Relaxed surfaces of MnKW2O8 (P-1)

Miller indices refer to the conventional cell with roughly a = 10.8 Å, b = 6.0 Å, c = 5.0 Å, alpha = 91.3°, beta = 91.5°, gamma = 87.7°. A slab's termination, or an adsorbate's site, needn't be the most stable one. Unless it was free, the lattice is the bulk crystal's, which may come from another functional.

A (010) slab with OH added as an adsorbate (1 H, 4 K, 4 Mn, 33 O and 8 W atoms, net moment 1 μB), relaxed in r2SCAN+U with the first 15 atoms held:
50
Lattice="4.9667 0 0 0.2303 10.6495 0 0 0 26.0737" pbc="T T F"
O 3.357 3.43 6.393
O 4.303 7.083 6.616
K 1.428 5.308 6.738
O 4.783 1.067 6.794
O 2.84 9.43 6.912
Mn 1.434 10.601 7.374
W 3.87 2.393 7.674
W 3.79 8.188 7.842
O 2.28 1.31 8.008
O 0.394 9.261 8.152
O 0.39 3.353 8.285
O 2.3 7.225 8.5
O 2.87 3.285 9.196
O 4.777 7.314 9.412
O 4.791 1.258 9.52
O 2.909 9.314 9.68
W 1.333 2.386 9.822
W 1.352 8.174 9.991
K 3.755 5.266 10.557
Mn 3.931 10.63 10.743
O 2.199 1.09 10.876
O 0.794 3.52 11.005
O 0.515 9.535 11.033
O 1.837 7.058 11.2
O 3.151 3.425 12.428
O 4.507 0.955 12.5
O 4.296 7.023 12.572
O 2.898 9.443 12.665
Mn 1.354 10.508 12.745
K 1.245 5.232 13.159
W 3.607 2.232 13.574
W 3.805 8.189 13.747
O 2.042 1.173 13.853
O 0.385 9.247 13.993
O 0.161 3.105 14.217
O 2.293 7.254 14.393
O 2.65 3.207 15.119
O 4.777 7.216 15.279
O 4.492 1.128 15.403
O 2.905 9.329 15.534
W 1.164 2.273 15.755
W 1.309 8.207 15.853
Mn 3.883 10.644 16.547
O 2.059 0.995 16.672
O 0.328 9.481 16.741
K 3.626 5.231 16.798
O 0.64 3.382 16.963
O 1.83 7.199 17.155
O 4.139 0.75 18.101
H 0.062 0.448 18.331

A (010) slab with O added as an adsorbate (4 K, 4 Mn, 33 O and 8 W atoms), relaxed in r2SCAN+U with the first 15 atoms held:
49
Lattice="4.9667 0 0 0.2303 10.6495 0 0 0 26.0737" pbc="T T F"
O 3.357 3.43 6.393
O 4.303 7.083 6.616
K 1.428 5.308 6.738
O 4.783 1.067 6.794
O 2.84 9.43 6.912
Mn 1.434 10.601 7.374
W 3.87 2.393 7.674
W 3.79 8.188 7.842
O 2.28 1.31 8.008
O 0.394 9.261 8.152
O 0.39 3.353 8.285
O 2.3 7.225 8.5
O 2.87 3.285 9.196
O 4.777 7.314 9.412
O 4.791 1.258 9.52
O 2.91 9.315 9.691
W 1.335 2.374 9.817
W 1.351 8.175 9.994
K 3.75 5.259 10.561
Mn 3.93 10.632 10.762
O 2.195 1.08 10.872
O 0.784 3.512 10.989
O 0.512 9.518 11.071
O 1.824 7.043 11.191
O 3.168 3.376 12.412
O 4.474 0.903 12.498
O 4.231 6.94 12.68
O 2.818 9.341 12.669
Mn 1.319 10.49 12.766
K 1.23 5.12 13.027
W 3.637 2.238 13.611
W 3.699 8.158 13.791
O 2.036 1.098 13.873
O 0.266 9.158 14.068
O 0.193 3.102 14.177
O 2.178 7.015 14.394
O 2.667 3.134 15.103
O 4.569 1.086 15.36
O 4.606 7.178 15.418
O 2.692 9.158 15.431
W 1.174 2.138 15.75
W 1.295 7.903 15.802
Mn 3.89 10.489 16.497
O 2.12 0.975 16.751
O 0.615 3.266 16.937
K 3.611 5.049 16.869
O 0.456 9.448 16.947
O 1.767 6.959 17.157
O 4.309 9.165 17.797

A (010) slab with O added as an adsorbate (4 K, 4 Mn, 33 O and 8 W atoms, net moment 2 μB), relaxed in r2SCAN+U with the first 15 atoms held:
49
Lattice="4.9667 0 0 0.2303 10.6495 0 0 0 26.0737" pbc="T T F"
O 3.357 3.43 6.393
O 4.303 7.083 6.616
K 1.428 5.308 6.738
O 4.783 1.067 6.794
O 2.84 9.43 6.912
Mn 1.434 10.601 7.374
W 3.87 2.393 7.674
W 3.79 8.188 7.842
O 2.28 1.31 8.008
O 0.394 9.261 8.152
O 0.39 3.353 8.285
O 2.3 7.225 8.5
O 2.87 3.285 9.196
O 4.777 7.314 9.412
O 4.791 1.258 9.52
O 2.909 9.316 9.677
W 1.333 2.387 9.821
W 1.352 8.176 9.99
K 3.752 5.267 10.554
Mn 3.932 10.631 10.741
O 2.199 1.092 10.879
O 0.797 3.521 11.005
O 0.516 9.538 11.029
O 1.84 7.061 11.198
O 3.159 3.434 12.439
O 4.516 0.966 12.506
O 4.304 7.034 12.55
O 2.909 9.455 12.653
Mn 1.363 10.517 12.741
K 1.239 5.234 13.156
W 3.616 2.237 13.581
W 3.815 8.193 13.731
O 2.051 1.181 13.857
O 0.396 9.254 13.983
O 0.168 3.107 14.234
O 2.302 7.257 14.37
O 2.659 3.209 15.136
O 4.787 7.217 15.255
O 4.503 1.12 15.412
O 2.912 9.328 15.523
W 1.175 2.272 15.764
W 1.322 8.204 15.837
Mn 3.901 10.634 16.55
O 2.075 0.992 16.671
O 0.34 9.467 16.736
K 3.67 5.251 16.809
O 0.642 3.366 16.982
O 1.84 7.182 17.128
O 4.082 0.704 18.057

A (010) slab with O2H added as an adsorbate (1 H, 4 K, 4 Mn, 34 O and 8 W atoms, net moment 1 μB), relaxed in r2SCAN+U with the first 15 atoms held:
51
Lattice="4.9667 0 0 0.2303 10.6495 0 0 0 26.0737" pbc="T T F"
O 3.357 3.43 6.393
O 4.303 7.083 6.616
K 1.428 5.308 6.738
O 4.783 1.067 6.794
O 2.84 9.43 6.912
Mn 1.434 10.601 7.374
W 3.87 2.393 7.674
W 3.79 8.188 7.842
O 2.28 1.31 8.008
O 0.394 9.261 8.152
O 0.39 3.353 8.285
O 2.3 7.225 8.5
O 2.87 3.285 9.196
O 4.777 7.314 9.412
O 4.791 1.258 9.52
O 2.91 9.315 9.689
W 1.335 2.378 9.82
W 1.35 8.176 9.993
K 3.759 5.26 10.54
Mn 3.931 10.632 10.751
O 2.201 1.086 10.87
O 0.789 3.514 10.997
O 0.509 9.522 11.057
O 1.829 7.048 11.191
O 3.164 3.379 12.379
O 4.491 0.914 12.511
O 4.246 6.96 12.609
O 2.835 9.369 12.688
Mn 1.321 10.474 12.791
K 1.258 5.186 13.072
W 3.625 2.243 13.577
W 3.722 8.125 13.771
O 2.05 1.135 13.866
O 0.296 9.187 14.052
O 0.185 3.129 14.159
O 2.212 7.137 14.409
O 2.657 3.209 15.06
O 4.685 7.145 15.325
O 4.565 1.149 15.402
O 2.785 9.202 15.502
W 1.162 2.246 15.717
W 1.242 8.093 15.857
Mn 3.816 10.553 16.46
O 2.135 1.056 16.688
K 3.553 5.147 16.75
O 0.318 9.434 16.832
O 0.628 3.358 16.927
O 1.755 7.114 17.184
H 4.917 9.113 18.224
O 3.297 9.908 18.511
O 4.239 9.148 19.02

A (010) slab with O2H added as an adsorbate (1 H, 4 K, 4 Mn, 34 O and 8 W atoms, net moment 1 μB), relaxed in r2SCAN+U with the first 15 atoms held:
51
Lattice="4.9667 0 0 0.2303 10.6495 0 0 0 26.0737" pbc="T T F"
O 3.357 3.43 6.393
O 4.303 7.083 6.616
K 1.428 5.308 6.738
O 4.783 1.067 6.794
O 2.84 9.43 6.912
Mn 1.434 10.601 7.374
W 3.87 2.393 7.674
W 3.79 8.188 7.842
O 2.28 1.31 8.008
O 0.394 9.261 8.152
O 0.39 3.353 8.285
O 2.3 7.225 8.5
O 2.87 3.285 9.196
O 4.777 7.314 9.412
O 4.791 1.258 9.52
O 2.91 9.315 9.69
W 1.333 2.377 9.818
W 1.353 8.173 9.993
K 3.76 5.259 10.554
Mn 3.928 10.631 10.764
O 2.189 1.075 10.869
O 0.778 3.514 10.989
O 0.517 9.518 11.075
O 1.836 7.047 11.191
O 3.132 3.359 12.361
O 4.457 0.897 12.495
O 4.273 6.975 12.64
O 2.847 9.358 12.684
Mn 1.323 10.497 12.751
K 1.253 5.15 13.051
W 3.591 2.241 13.581
W 3.746 8.164 13.782
O 1.996 1.108 13.858
O 0.144 3.13 14.121
O 0.324 9.17 14.103
O 2.248 7.054 14.412
O 2.61 3.174 15.038
O 4.518 1.128 15.373
O 4.688 7.139 15.359
O 2.79 9.181 15.447
W 1.094 2.216 15.711
W 1.311 7.998 15.784
Mn 3.778 10.561 16.587
O 2.038 1.087 16.744
K 3.497 5.094 16.74
O 0.55 3.383 16.871
O 0.409 9.428 16.913
O 1.792 7.107 17.179
H 0.386 9.18 17.858
O 3.196 9.921 18.425
O 3.965 9.195 19.114

A (010) slab with O2H added as an adsorbate (1 H, 4 K, 4 Mn, 34 O and 8 W atoms, net moment 1 μB), relaxed in r2SCAN+U with the first 15 atoms held:
51
Lattice="4.9667 0 0 0.2303 10.6495 0 0 0 26.0737" pbc="T T F"
O 3.357 3.43 6.393
O 4.303 7.083 6.616
K 1.428 5.308 6.738
O 4.783 1.067 6.794
O 2.84 9.43 6.912
Mn 1.434 10.601 7.374
W 3.87 2.393 7.674
W 3.79 8.188 7.842
O 2.28 1.31 8.008
O 0.394 9.261 8.152
O 0.39 3.353 8.285
O 2.3 7.225 8.5
O 2.87 3.285 9.196
O 4.777 7.314 9.412
O 4.791 1.258 9.52
O 2.909 9.316 9.676
W 1.333 2.385 9.821
W 1.355 8.175 9.988
K 3.753 5.254 10.554
Mn 3.932 10.635 10.752
O 2.198 1.09 10.874
O 0.796 3.52 11.004
O 0.52 9.539 11.04
O 1.843 7.058 11.193
O 3.152 3.394 12.441
O 4.498 0.946 12.524
O 4.314 6.992 12.537
O 2.913 9.432 12.621
Mn 1.354 10.514 12.723
K 1.258 5.2 13.144
W 3.597 2.228 13.62
W 3.815 8.181 13.685
O 2.017 1.133 13.862
O 0.391 9.201 13.969
O 0.143 3.118 14.246
O 2.307 7.247 14.352
O 2.611 3.16 15.12
O 4.779 7.16 15.253
O 4.501 1.072 15.442
O 2.942 9.267 15.489
W 1.111 2.171 15.753
W 1.292 8.122 15.832
Mn 3.812 10.444 16.574
O 2.112 0.97 16.674
K 3.665 5.178 16.692
O 0.4 9.449 16.703
O 0.587 3.235 17.013
O 1.838 7.103 17.114
O 3.292 9.785 18.223
O 3.797 0.302 18.589
H 3.082 0.959 18.694

A (010) slab with O2H added as an adsorbate (1 H, 4 K, 4 Mn, 34 O and 8 W atoms, net moment 1 μB), relaxed in r2SCAN+U with the first 15 atoms held:
51
Lattice="4.9667 0 0 0.2303 10.6495 0 0 0 26.0737" pbc="T T F"
O 3.357 3.43 6.393
O 4.303 7.083 6.616
K 1.428 5.308 6.738
O 4.783 1.067 6.794
O 2.84 9.43 6.912
Mn 1.434 10.601 7.374
W 3.87 2.393 7.674
W 3.79 8.188 7.842
O 2.28 1.31 8.008
O 0.394 9.261 8.152
O 0.39 3.353 8.285
O 2.3 7.225 8.5
O 2.87 3.285 9.196
O 4.777 7.314 9.412
O 4.791 1.258 9.52
O 2.91 9.314 9.691
W 1.334 2.378 9.82
W 1.352 8.171 9.993
K 3.763 5.253 10.554
Mn 3.928 10.632 10.756
O 2.195 1.08 10.867
O 0.79 3.514 10.998
O 0.512 9.515 11.067
O 1.831 7.043 11.191
O 3.148 3.372 12.394
O 4.468 0.901 12.493
O 4.251 6.948 12.635
O 2.837 9.356 12.691
Mn 1.312 10.472 12.765
K 1.269 5.178 13.09
W 3.609 2.227 13.589
O 2.012 1.108 13.849
W 3.726 8.137 13.774
O 0.298 9.165 14.072
O 0.165 3.128 14.151
O 2.214 7.149 14.428
O 2.63 3.144 15.075
O 4.527 1.114 15.343
O 4.685 7.117 15.355
O 2.81 9.197 15.532
W 1.108 2.177 15.699
W 1.23 8.049 15.874
Mn 3.758 10.5 16.524
O 2.037 0.954 16.688
K 3.529 5.073 16.762
O 0.308 9.396 16.848
O 0.578 3.292 16.91
O 1.779 7.089 17.198
H 0.601 9.943 18.116
O 3.993 0.5 18.403
O 0.331 10.595 18.92

A (010) slab (4 K, 4 Mn, 32 O and 8 W atoms), relaxed in r2SCAN+U with the first 15 atoms held:
48
Lattice="4.9667 0 0 0.2303 10.6495 0 0 0 26.0737" pbc="T T F"
O 3.357 3.43 6.393
O 4.303 7.083 6.616
K 1.428 5.308 6.738
O 4.783 1.067 6.794
O 2.84 9.43 6.912
Mn 1.434 10.601 7.374
W 3.87 2.393 7.674
W 3.79 8.188 7.842
O 2.28 1.31 8.008
O 0.394 9.261 8.152
O 0.39 3.353 8.285
O 2.3 7.225 8.5
O 2.87 3.285 9.196
O 4.777 7.314 9.412
O 4.791 1.258 9.52
O 2.91 9.316 9.693
W 1.339 2.377 9.822
W 1.348 8.18 9.995
K 3.76 5.259 10.522
Mn 3.937 10.635 10.749
O 2.208 1.09 10.872
O 0.797 3.515 10.999
O 0.506 9.521 11.057
O 1.825 7.048 11.19
O 3.195 3.398 12.388
O 4.515 0.926 12.525
O 4.223 6.93 12.59
O 2.812 9.356 12.712
Mn 1.315 10.462 12.834
K 1.269 5.191 13.063
W 3.672 2.269 13.585
W 3.683 8.072 13.765
O 2.111 1.133 13.89
O 0.231 9.192 14.062
O 0.243 3.136 14.166
O 2.152 7.165 14.394
O 2.718 3.229 15.076
O 4.631 7.103 15.305
O 4.625 1.195 15.431
O 2.741 9.147 15.575
W 1.229 2.268 15.738
W 1.152 8.066 15.912
Mn 3.814 10.506 16.214
O 2.178 1.028 16.673
K 3.586 5.148 16.844
O 0.237 9.391 16.79
O 0.718 3.377 16.962
O 1.668 7.033 17.196
